Relaxed structures: amorphous Ge27Ag15S58

A learned potential made each cell by melting and quenching, and DFT then relaxed it at 0 K.

A cell of the glass, with its volume free (Ag14Ge26S56), relaxed in r2SCAN+rVV10:
96
Lattice="13.1562 0 0 0 13.1562 0 0 0 13.1562" pbc="T T T"
Ge 2.769 8.735 0.055
Ag 4.839 11.35 0.091
Ag 10.348 1.185 0.412
S 8.646 9.922 0.36
Ge 7.218 11.746 0.485
S 7.439 8.301 0.689
S 6.593 5.34 0.804
S 10.861 7.139 0.778
Ge 3.073 6.311 0.922
Ge 12.914 7.951 1.109
Ge 7.065 3.154 1.226
S 12.419 2.567 1.448
S 10.697 12.029 1.428
S 9.182 3.05 1.501
Ag 11.133 4.781 1.632
Ge 12.876 11.666 1.725
S 3.136 10.171 1.78
Ag 5.424 9.111 1.979
S 1.04 6.402 2.081
S 7.532 12.803 2.525
S 12.809 9.605 2.691
Ge 6.049 5.355 2.951
S 4.339 6.794 2.996
S 1.117 12.852 2.976
Ge 0.324 1.82 3.172
S 5.763 3.17 3.191
Ge 9.399 11.922 3.334
S 2.148 3.147 3.455
Ag 2.054 8.904 3.724
S 8.93 9.738 3.887
S 11.038 7.165 4.201
S 11.03 5.13 4.44
S 7.526 6.263 4.367
S 6.941 9.847 4.359
S 9.11 2.499 4.712
S 10.658 12.904 4.77
Ge 8.913 4.654 5.157
S 12.768 1.953 5.297
Ag 4.137 7.327 5.423
Ge 1.702 2.634 5.568
S 1.341 7.415 5.678
Ag 5.534 2.881 5.847
Ge 12.241 7.802 5.949
S 3.373 1.192 5.99
S 11.681 9.911 6.167
S 1.109 11.972 6.409
Ge 6.805 9.412 6.596
Ag 9.397 12.07 6.587
S 4.889 5.16 6.652
S 6.879 1.104 6.927
Ge 8.712 2.28 6.931
S 4.663 9.177 6.943
S 1.367 4.075 7.195
S 8.117 7.746 7.343
S 8.659 4.503 7.394
Ge 13.103 10.663 7.744
Ge 2.51 13.147 7.685
S 12.095 6.723 7.898
S 7.736 11.03 7.915
Ge 1.122 7.301 7.959
S 10.39 1.308 8.07
Ge 3.341 4.535 8.076
Ag 6.454 6.084 8.509
S 4.03 11.935 8.715
S 1.301 9.297 8.909
Ag 5.946 0.38 9.11
S 1.234 1.102 9.147
Ge 8.785 9.24 9.055
S 11.647 11.417 9.222
S 4.412 2.971 9.306
S 2.554 6.285 9.319
Ag 4.698 8.347 9.324
S 11.683 4.179 9.723
Ge 10.346 2.373 10.047
Ag 11.204 9.102 10.137
Ge 2.792 1.975 10.542
S 6.996 9.393 10.481
Ge 2.454 11.634 10.572
S 8.338 3.055 10.701
S 5.477 6.256 10.877
S 8.835 6.177 11.148
Ge 7.022 1.235 11.189
S 11.694 1.177 11.394
S 12.042 5.064 11.527
S 3.799 9.768 11.471
Ge 10.865 7.065 11.571
Ge 11.394 11.957 11.64
Ge 7.138 7.511 11.655
S 3.538 0.213 11.782
S 1.986 3.405 11.951
S 8.507 13.031 12.212
S 0.62 8.64 12.366
Ag 4.229 4.516 12.531
S 0.411 12.033 12.786
Ag 0.929 1.347 12.976
S 5.768 2.044 12.973

A cell of the glass, with its volume free (Ag16Ge28S60), relaxed in r2SCAN+rVV10:
104
Lattice="13.4308 0 0 0 13.4308 0 0 0 13.4308" pbc="T T T"
S 11.559 3.582 0.014
Ge 12.614 5.374 0.711
S 9.875 11.908 0.795
Ge 9.696 4.437 1.125
S 0.336 9.469 1.213
S 12.863 0.022 1.305
Ag 9.29 0.816 1.33
Ag 2.369 2.795 1.259
Ge 7.033 8.789 1.366
S 1.28 5.188 1.582
Ag 2.195 7.561 1.573
Ge 1.498 12.598 1.566
S 6.442 6.658 1.68
S 6.18 1.324 1.81
Ge 6.044 3.66 1.935
S 9.071 8.699 2.217
Ag 4.955 12.377 2.235
S 11.148 5.99 2.273
S 2.898 0.537 2.492
S 5.527 9.923 2.641
S 1.182 10.681 2.724
S 9.332 2.754 2.823
Ge 9.571 10.78 2.766
S 13.016 2.892 3.175
S 4.154 3.845 3.415
Ag 11.913 8.133 3.482
S 11.454 10.513 3.847
Ge 1.065 4.568 3.94
S 8.044 11.929 3.928
S 3.193 8.077 4.023
Ge 11.091 2.507 4.195
S 11.271 0.223 4.346
Ag 1.135 1.258 4.268
Ge 6.728 10.238 4.588
S 13.292 6.57 4.927
Ag 2.982 10.554 4.874
S 5.305 0.673 5.072
Ge 4.941 6.421 5.066
S 8.022 8.476 5.235
Ge 4.342 2.679 5.326
Ge 1.907 7.253 5.631
S 1.404 12.418 5.6
S 10.661 3.981 5.826
Ag 10.408 9.222 5.756
S 5.25 10.917 6.028
S 8.627 1.022 6.082
S 2.362 2.288 6.298
S 3.152 5.54 6.313
Ge 11.592 13 6.461
S 13.304 11.525 6.659
Ge 6.556 1.369 6.843
S 5.852 3.513 6.786
Ag 11.665 6.817 6.846
Ge 2.979 0.138 7.224
Ge 9.948 2.413 7.275
S 9.826 11.807 7.285
S 5.612 7.139 7.427
Ge 7.716 7.828 7.401
S 1.678 8.551 7.398
S 11.893 1.34 7.722
S 9.335 6.457 7.745
Ag 4.12 9.282 7.793
S 11 10.221 8.108
Ag 6.638 11.489 8.167
Ge 1.246 6.395 8.579
S 6.027 0.363 8.713
S 1.314 0.077 9.05
S 8.806 3.083 8.988
S 12.63 7.477 9.135
S 7.608 9.394 9.058
Ag 5.374 5.989 9.635
S 2.92 3.423 9.657
Ge 9.659 9.86 9.906
Ag 2.857 11.867 9.933
Ag 8.067 0.863 10.063
Ag 9.962 4.874 10.11
Ge 1.394 1.985 10.23
S 4.485 10.109 10.2
S 2.956 6.514 10.322
S 12.77 2.998 10.357
S 9.15 11.901 10.822
Ge 4.907 3.394 10.913
Ge 11.426 6.676 10.922
S 11.646 1.413 10.98
S 1.128 9.258 10.973
Ge 3.238 8.542 11.125
S 6.925 6.299 11.548
S 10.582 8.77 11.552
S 12.708 11.817 11.651
S 4.606 1.299 11.802
S 1.507 1.473 12.419
S 8.361 1.793 12.402
Ag 8.041 4.26 12.379
Ge 12.983 0.418 12.53
S 13.09 6.806 12.524
S 7.348 9.254 12.656
Ge 0.829 10.589 12.663
Ge 8.208 11.306 12.784
Ge 6.4 1.027 13.049
S 6.218 12.226 13.018
Ge 5.402 6.316 13.142
S 2.6 11.783 13.198
S 4.461 4.281 13.344
S 3.998 8.123 13.259

A cell of the glass, with its volume free (Ag14Ge26S56), relaxed in r2SCAN+rVV10:
96
Lattice="13.0421 0 0 0 13.0421 0 0 0 13.0421" pbc="T T T"
S 0.753 0.639 0.227
Ge 11.899 3.696 0.402
Ge 11.405 7.468 0.431
S 10.192 9.341 0.38
S 8.679 2.123 0.57
S 3.627 5.083 0.742
Ag 5.557 9.976 0.733
S 6.249 12.39 0.882
S 10.771 12.737 1.234
Ge 6.897 3.076 1.482
S 3.246 0.843 1.782
S 8.865 9.127 1.931
Ge 12.901 12.517 1.892
S 7.091 5.272 1.98
S 0.694 10.439 2.082
Ag 8.397 11.81 2.182
Ge 5.244 0.291 2.631
S 11.755 7.057 2.626
Ge 2.996 5.065 2.899
S 2.568 7.302 3.064
S 10.151 3.726 3.166
S 1.219 3.772 3.189
S 4.726 9.968 3.335
S 6.254 2.134 3.374
Ge 2.111 1.707 3.505
Ge 10.152 8.289 3.598
Ge 8.51 5.058 3.694
S 0.234 0.466 3.863
S 5.819 8.379 4.051
Ag 0.585 7.271 4.421
S 4.479 5.054 4.676
S 7.566 11.148 4.66
Ge 5.385 11.916 4.691
S 9.835 0.747 4.815
S 8.878 6.967 4.81
Ge 4.034 7.264 4.812
S 10.834 9.996 4.87
S 3.353 1.62 5.287
Ge 2.057 9.982 5.279
Ge 9.856 2.965 5.384
S 7.828 3.956 5.547
S 11.909 3.733 5.83
Ge 8.237 12.776 6.052
Ag 11.947 12.869 6.235
S 3.82 11.375 6.305
S 6.272 0.605 6.436
S 12.426 7.08 6.454
Ag 3.66 3.786 6.639
S 3.046 8.095 6.595
Ge 11.938 9.187 6.691
Ag 1.626 1.398 6.872
S 0.449 10.792 6.878
S 7.585 9.031 7.229
Ag 5.079 9.533 7.56
S 9.556 12.185 7.766
S 5.641 6.198 7.916
S 9.686 2.487 7.994
Ge 11.871 3.075 7.955
S 12.823 1.09 8.292
S 9.17 5.968 8.325
Ag 1.002 6.571 8.266
Ag 3.421 12.546 8.403
Ge 7.881 3.947 8.518
Ge 9.018 10.18 8.523
Ag 5.891 1.99 8.607
Ge 7.413 7.279 8.697
S 10.951 9.113 8.717
S 3.881 3.462 9.016
S 12.917 4.454 9.294
S 1.619 9.811 9.637
Ag 1.663 2.498 9.728
Ge 4.724 5.407 9.938
Ag 10.905 5.702 10.146
S 2.698 6.627 10.094
S 5.057 9.794 10.082
S 7.078 0.601 10.359
S 2.669 0.104 10.635
S 8.352 10.377 10.631
Ge 6.943 8.637 10.737
Ge 3.203 8.695 10.743
S 8.267 4.153 10.845
S 12.018 11.871 10.771
Ge 1.18 11.499 11.11
S 11.159 2.329 11.457
Ag 4.984 12.841 11.576
Ge 7.472 2.263 11.706
Ag 6.299 5.547 11.918
S 12.992 8.199 12.112
Ge 11.77 0.447 12.295
S 0.665 4.881 12.472
S 10.527 5.63 12.629
S 5.555 2.914 12.738
S 2.359 3.793 12.844
S 6.687 7.913 12.753
S 3.201 8.964 12.986
Ge 1.144 9.912 13.004

A cell of the glass, with its volume free (Ag16Ge28S60), relaxed in r2SCAN+rVV10:
104
Lattice="13.4128 0 0 0 13.4128 0 0 0 13.4128" pbc="T T T"
Ag 12.693 9.877 0.011
Ge 1.175 2.939 0.129
S 8.054 11.57 0.324
S 2.641 1.111 0.492
Ge 5.888 12.154 0.678
S 11.431 4.785 0.812
Ge 12.363 6.874 0.761
Ge 3.947 5.03 0.863
Ge 0.265 0.243 1.29
S 10.081 1.359 1.288
S 4.02 7.181 1.528
S 7.541 7.634 1.473
S 6.292 0.699 1.647
S 11.064 8.465 1.602
Ge 8.402 13.264 1.815
S 5.401 10.335 1.936
S 0.229 2.471 2.093
S 0.473 6.235 2.28
S 4.161 3.612 2.459
S 7.408 3.74 2.474
Ge 9.489 2.955 2.755
S 10.986 4.633 2.843
Ge 2.275 7.357 2.971
Ag 9.127 6.332 3.056
Ag 7.654 10.372 3.142
S 1.894 9.552 3.157
S 0.27 12.419 3.347
Ag 1.775 3.983 3.67
Ge 3.945 10.282 3.717
S 8.934 12.462 3.754
Ag 11.356 12.12 4.081
Ag 4.864 5.373 4.188
S 8.655 8.468 4.369
S 3.876 12.425 4.364
Ge 7.332 3.366 4.697
S 2.578 6.173 4.754
S 12.17 7.699 4.775
S 9.355 2.4 4.878
S 4.848 8.708 4.948
Ge 1.801 13.043 4.854
S 2.046 1.831 5.24
S 5.849 1.862 5.345
S 6.826 5.365 5.626
Ge 10.386 8.654 5.746
Ge 6.843 8.909 6.228
S 10.976 10.732 6.268
S 0.338 4.908 6.433
S 6.933 11.252 6.414
Ge 13.294 7.046 6.611
S 10.209 4.868 6.741
S 12.003 1.966 6.776
S 1.536 8.57 6.942
Ge 0.679 1.404 6.998
S 1.16 12.591 6.963
Ag 13.208 10.483 7.253
S 3.592 4.032 7.44
Ge 6.455 1.696 7.486
Ge 10.069 6.938 7.52
S 8.496 0.753 7.649
Ge 5.594 5.027 7.608
Ag 9.083 11.391 7.778
Ge 12.122 4.109 7.885
S 5.651 10.736 8.024
S 4.699 0.467 8.166
S 5.227 6.953 8.424
S 12.074 7.389 8.488
S 6.826 3.525 8.702
Ge 3.563 2.292 8.819
S 1.341 2.216 8.938
S 8.601 6.861 9.196
Ge 1.692 8.406 9.198
Ag 6.889 8.967 9.458
S 11.186 0.032 9.593
Ge 9.305 1.282 9.697
S 3.356 9.765 9.886
S 0.057 9.93 9.922
Ag 6.6 11.98 9.896
S 1.859 6.401 9.966
S 9.461 10.158 10.048
Ag 13.024 4.951 10.252
Ge 10.114 5.588 10.484
S 1.681 12.965 10.627
S 9.206 3.197 10.794
Ag 4.272 6.451 10.77
S 4.101 2.386 11.03
Ge 10.059 12.028 11.009
Ag 11.17 8.705 11.096
Ge 1.772 10.764 11.128
S 8.206 13.387 11.189
S 13.23 2.736 11.826
S 5.946 8.489 11.808
Ge 3.322 0.457 11.859
Ag 12.761 0.311 11.992
S 12.789 7.159 12.072
S 4.81 12.163 12.091
S 8.952 6.095 12.536
Ag 10.813 2.616 12.591
S 5.557 4.994 12.651
S 11.257 11.916 12.848
Ge 6.831 6.828 12.93
Ag 3.683 8.716 12.933
S 2.151 4.811 12.962
Ge 9.295 8.48 13.348
S 1.762 10.323 13.261

A cell of the glass, with its volume free (Ag14Ge26S56), relaxed in r2SCAN+rVV10:
96
Lattice="13.0826 0 0 0 13.0826 0 0 0 13.0826" pbc="T T T"
S 1.312 2.963 0.175
Ge 10.078 0.031 0.369
S 2.181 12.723 0.529
S 6.947 4.261 0.687
S 10.144 5.128 0.662
Ag 12.496 4.441 0.822
S 0.77 9.544 1.047
Ge 11.745 9.955 1.136
Ag 6.806 0.484 1.283
S 7.706 8.72 1.288
Ag 0.806 7.028 1.468
S 9.068 1.613 1.569
Ag 5.042 2.916 1.601
S 3.505 5.007 1.736
S 11.112 11.949 1.925
S 5.31 11.666 2.08
Ge 1.806 2.882 2.413
Ge 3.315 12.68 2.453
S 9.619 5.674 2.601
S 0.114 1.314 2.654
Ge 7.541 4.911 2.714
S 11.078 8.787 2.938
S 5.946 6.417 3.113
Ge 8.901 9.214 3.131
S 3.616 1.67 3.276
S 12.822 5.704 3.253
S 2.28 11.261 3.837
S 8.338 11.249 3.867
S 7.181 3.093 4.114
Ge 1.318 4.474 4.178
Ge 6.118 11.146 4.158
S 10.656 2.96 4.33
Ag 0.044 7.886 4.451
Ge 12.476 1.674 4.712
Ag 4.82 3.848 4.728
S 5.105 9.228 4.775
Ge 6.55 7.515 4.931
S 8.726 7.828 4.913
S 3.019 5.56 4.96
S 5.552 12.738 5.536
S 12.207 12.684 5.593
Ge 8.889 2.802 5.66
Ge 1.243 11.949 5.695
S 0.718 3.061 5.878
S 0.806 9.685 6.096
S 9.003 0.649 6.28
S 12.239 6.814 6.714
S 5.764 6.578 6.824
S 8.958 4.577 7.043
S 2.353 0.098 7.193
Ag 3.471 4.372 7.222
S 2.315 8.709 7.159
S 7.242 10.047 7.345
S 5.666 3.015 7.39
Ge 5.36 11.531 7.598
Ge 6.852 4.824 7.804
Ge 11.499 8.9 7.8
Ge 0.873 7.053 8.119
Ge 8.53 0.174 8.43
Ag 12.918 3.822 8.459
Ag 5.572 8.689 8.508
S 12.275 1.32 8.598
S 9.513 7.877 8.653
S 1.819 5.207 8.801
Ag 3.174 10.597 8.865
Ge 1.051 0.047 9.098
Ge 8.547 9.827 9.147
S 9.925 11.62 9.107
S 6.445 12.981 9.098
Ag 4.226 2.384 9.242
S 0.605 11.102 9.648
S 8.993 2.024 9.654
S 3.83 7.546 9.671
S 12.823 8.08 9.725
S 7.13 5.473 9.945
Ag 10.988 6.159 9.898
S 2.361 1.291 10.465
Ge 11.138 2.013 10.45
Ge 5.136 6.12 10.826
S 11.729 4.071 10.889
S 7.316 9.294 10.951
S 4.365 11.173 11.082
Ag 7.121 1.635 11.211
S 4.164 4.165 11.208
Ge 3.136 8.245 11.896
Ag 1.461 10.393 11.87
Ge 3.65 13.014 11.89
S 11.734 0.601 12.078
S 1.474 6.436 12.154
S 10.779 9.326 12.295
S 8.322 12.079 12.52
S 5.158 1.397 12.583
S 5.17 7.283 12.685
Ge 8.649 9.854 12.661
Ge 2.686 4.731 12.834
Ge 8.892 3.265 12.937

A cell of the glass, with its volume free (Ag16Ge28S60), relaxed in r2SCAN+rVV10:
104
Lattice="13.5084 0 0 0 13.5084 0 0 0 13.5084" pbc="T T T"
Ge 9.426 13.479 0.611
S 3.628 8.786 0.677
S 9.246 5.611 0.772
S 1.828 12.795 0.808
Ge 7.108 6.306 0.857
S 5.85 4.448 1.146
S 3.479 6.748 1.055
Ge 1.249 6.436 1.398
S 9.229 2.104 1.471
Ag 13.066 0.477 1.598
Ge 1.158 2.542 1.783
Ge 12.259 9.034 1.792
Ge 5.482 1.265 2.05
S 5.245 12.461 1.967
S 6.815 7.815 2.381
Ag 8.72 9.716 2.434
S 12.184 11.089 2.479
S 8.925 12.429 2.476
S 10.583 7.875 2.594
S 0.734 8.244 2.566
Ge 3.172 12.925 2.599
S 1.149 4.733 2.804
S 3.257 1.632 3.019
Ag 7.274 2.524 3.267
Ge 4.596 10.053 3.547
Ag 10.855 0.332 3.658
Ag 3.439 5.46 3.832
Ag 0.714 10.838 3.924
S 13.281 13.376 4.219
S 5.787 4.294 4.397
Ag 10.496 11.045 4.382
S 2.966 11.637 4.41
Ag 5.96 6.817 4.535
S 6.842 10.731 4.5
S 3.647 8.04 4.748
S 8.892 1.508 4.871
Ag 11.361 8.343 4.859
Ag 7.207 13.165 4.957
S 12.434 3.092 5.396
S 2.588 3.538 5.765
S 13.424 9.371 5.829
S 5.025 0.848 5.88
Ge 4.8 3.101 5.934
Ge 13.022 1.02 6.013
S 8.838 3.071 6.278
S 7.567 7.841 6.407
Ge 7.382 10.082 6.554
S 0.869 6.474 6.737
S 9.441 11.092 6.667
Ge 2.75 7.721 6.777
Ge 10.899 2.685 6.981
S 12.821 10.916 7.061
S 11.239 0.499 7.296
Ge 2.238 4.879 7.516
S 1.18 0.934 7.551
S 10.993 7.816 7.574
S 2.625 9.692 7.779
S 4.021 6.186 7.851
S 5.779 10.78 7.858
Ge 5.673 1.193 8.038
S 5.524 3.409 8.011
Ge 10.981 10.024 7.996
Ge 8.852 7.365 8.202
S 7.729 0.363 8.326
S 11.909 3.734 8.697
S 8.543 5.264 8.676
Ag 0.853 12.229 8.903
Ge 0.191 2.369 9.041
S 4.431 0.117 9.463
S 1.769 3.891 9.487
Ge 6.401 12.269 9.585
S 8.183 8.868 9.727
S 0.428 7.995 9.87
Ge 2.289 9.277 9.947
S 11.14 10.7 10.109
Ag 6.59 5.519 10.208
Ag 10.259 4.851 10.409
Ag 8.729 1.101 10.477
S 3.955 7.897 10.659
S 13.343 1.045 10.784
S 2.118 11.233 10.838
S 4.557 4.263 11.053
Ge 9.917 9.117 11.181
Ge 11.105 1.354 11.374
S 10.961 7.138 11.431
S 7.776 3.311 11.715
Ge 7.784 11.123 11.658
Ag 2.87 5.88 11.925
Ge 13.051 7.814 11.884
S 6.722 7.225 12.332
S 11.294 3.526 12.365
Ge 5.066 8.764 12.41
Ge 2.665 0.97 12.494
S 5.584 10.855 12.527
S 7.86 13.292 12.567
Ge 5.687 3.431 12.678
S 0.43 5.971 12.846
S 12.844 9.628 13.127
S 9.31 9.876 13.149
S 5.064 1.33 13.217
S 11.491 13.402 13.226
S 2.019 3.055 13.297
Ge 9.296 3.603 13.344
Ag 1.806 10.43 13.271
